Relaxed structures from a DFT study of the reaction H* + H* → H2(g) (recombinative desorption; both atoms leave one Ge atom) with both atoms from the first of two neighbouring top atoms that aren't dimerised (GeH-H and GeH-H) on H-covered Si(001)-2×1, with its top two layers of Ge

They can include metastable forms and reference structures, such as a clean host or a free molecule. Learned potentials proposed many of the starting structures, and made any amorphous part.

A slab (Ge32H50Si80), relaxed in r2SCAN+rVV10 with the first 64 atoms held:
162
Lattice="15.3748 0 0 0 15.3748 0 0 0 25" pbc="T T F"
H 1.922 0.789 6
H 5.766 0.789 6
H 9.609 0.789 6
H 13.453 0.789 6
H 1.922 3.055 6
H 5.766 3.055 6
H 9.609 3.055 6
H 13.453 3.055 6
H 1.922 4.633 6
H 5.766 4.633 6
H 9.609 4.633 6
H 13.453 4.633 6
H 1.922 6.899 6
H 5.766 6.899 6
H 9.609 6.899 6
H 13.453 6.899 6
H 1.922 8.476 6
H 5.766 8.476 6
H 9.609 8.476 6
H 13.453 8.476 6
H 1.922 10.742 6
H 5.766 10.742 6
H 9.609 10.742 6
H 13.453 10.742 6
H 1.922 12.32 6
H 5.766 12.32 6
H 9.609 12.32 6
H 13.453 12.32 6
H 1.922 14.586 6
H 5.766 14.586 6
H 9.609 14.586 6
H 13.453 14.586 6
Si 1.922 1.922 6.968
Si 5.766 1.922 6.968
Si 9.609 1.922 6.968
Si 13.453 1.922 6.968
Si 1.922 5.766 6.968
Si 5.766 5.766 6.968
Si 9.609 5.766 6.968
Si 13.453 5.766 6.968
Si 1.922 9.609 6.968
Si 5.766 9.609 6.968
Si 9.609 9.609 6.968
Si 13.453 9.609 6.968
Si 1.922 13.453 6.968
Si 5.766 13.453 6.968
Si 9.609 13.453 6.968
Si 13.453 13.453 6.968
Si 0 1.922 8.327
Si 3.844 1.922 8.327
Si 7.687 1.922 8.327
Si 11.531 1.922 8.327
Si 0 5.766 8.327
Si 3.844 5.766 8.327
Si 7.687 5.766 8.327
Si 11.531 5.766 8.327
Si 0 9.609 8.327
Si 3.844 9.609 8.327
Si 7.687 9.609 8.327
Si 11.531 9.609 8.327
Si 0 13.453 8.327
Si 3.844 13.453 8.327
Si 7.687 13.453 8.327
Si 11.531 13.453 8.327
Si 3.87 0 9.685
Si 7.661 0 9.684
Si 11.557 0 9.684
Si 15.349 0 9.685
Si 3.863 3.84 9.676
Si 7.674 3.848 9.693
Si 11.545 3.848 9.693
Si 15.355 3.84 9.676
Si 3.869 7.687 9.683
Si 7.657 7.687 9.684
Si 11.562 7.687 9.684
Si 15.35 7.687 9.683
Si 3.864 11.535 9.676
Si 7.674 11.527 9.693
Si 11.545 11.527 9.693
Si 15.355 11.535 9.676
Si 1.922 0 10.975
Si 9.609 0 10.974
Si 1.922 3.842 10.973
Si 9.609 3.879 11.021
Si 1.922 7.687 10.974
Si 9.609 7.687 10.968
Si 1.922 11.533 10.973
Si 9.61 11.496 11.02
Si 5.766 0 11.114
Si 13.453 0 11.113
Si 5.758 3.829 11.09
Si 13.46 3.829 11.09
Si 5.762 7.688 11.113
Si 13.457 7.687 11.112
Si 5.758 11.546 11.09
Si 13.461 11.546 11.09
Si 1.922 1.922 12.289
Si 9.609 1.925 12.292
Si 1.922 5.764 12.287
Si 1.922 9.611 12.286
Si 9.61 13.449 12.291
Si 1.923 13.453 12.29
Si 9.609 5.827 12.351
Si 9.609 9.548 12.352
Si 5.765 1.923 12.5
Si 13.453 1.922 12.5
Si 5.756 5.738 12.471
Si 13.463 5.738 12.471
Si 5.756 9.637 12.471
Si 13.463 9.637 12.471
Si 5.765 13.453 12.5
Si 13.453 13.452 12.5
Ge 0.084 1.923 13.8
Ge 3.759 1.923 13.801
Ge 7.772 1.924 13.803
Ge 11.446 1.924 13.801
Ge 0.08 5.761 13.791
Ge 3.764 5.761 13.792
Ge 7.729 5.763 13.809
Ge 11.49 5.764 13.808
Ge 0.08 9.614 13.791
Ge 3.764 9.614 13.791
Ge 7.729 9.611 13.809
Ge 11.489 9.611 13.808
Ge 0.085 13.453 13.801
Ge 3.76 13.452 13.801
Ge 7.773 13.452 13.801
Ge 11.446 13.451 13.802
Ge 0.685 0.001 15.123
Ge 3.16 0.001 15.123
Ge 8.371 -0.001 15.126
Ge 10.846 0 15.125
Ge 0.683 3.846 15.121
Ge 3.158 3.846 15.122
Ge 8.372 3.847 15.128
Ge 10.848 3.847 15.126
Ge 0.687 7.688 15.104
Ge 3.156 7.688 15.104
Ge 0.685 11.529 15.121
Ge 3.16 11.528 15.121
Ge 8.371 11.528 15.126
Ge 10.846 11.528 15.127
Ge 7.523 7.687 15.229
Ge 11.695 7.687 15.229
H 6.115 7.685 15.835
H 13.104 7.686 15.836
H 8.52 7.686 16.387
H 10.698 7.687 16.387
H 0.087 0.001 16.538
H 3.757 0.002 16.538
H 7.774 -0.001 16.54
H 11.443 0.001 16.54
H 0.083 3.847 16.535
H 3.757 3.848 16.536
H 7.78 3.84 16.545
H 11.442 3.839 16.542
H 0.113 7.688 16.528
H 3.73 7.69 16.528
H 0.086 11.526 16.535
H 3.758 11.527 16.536
H 7.778 11.538 16.543
H 11.438 11.536 16.544
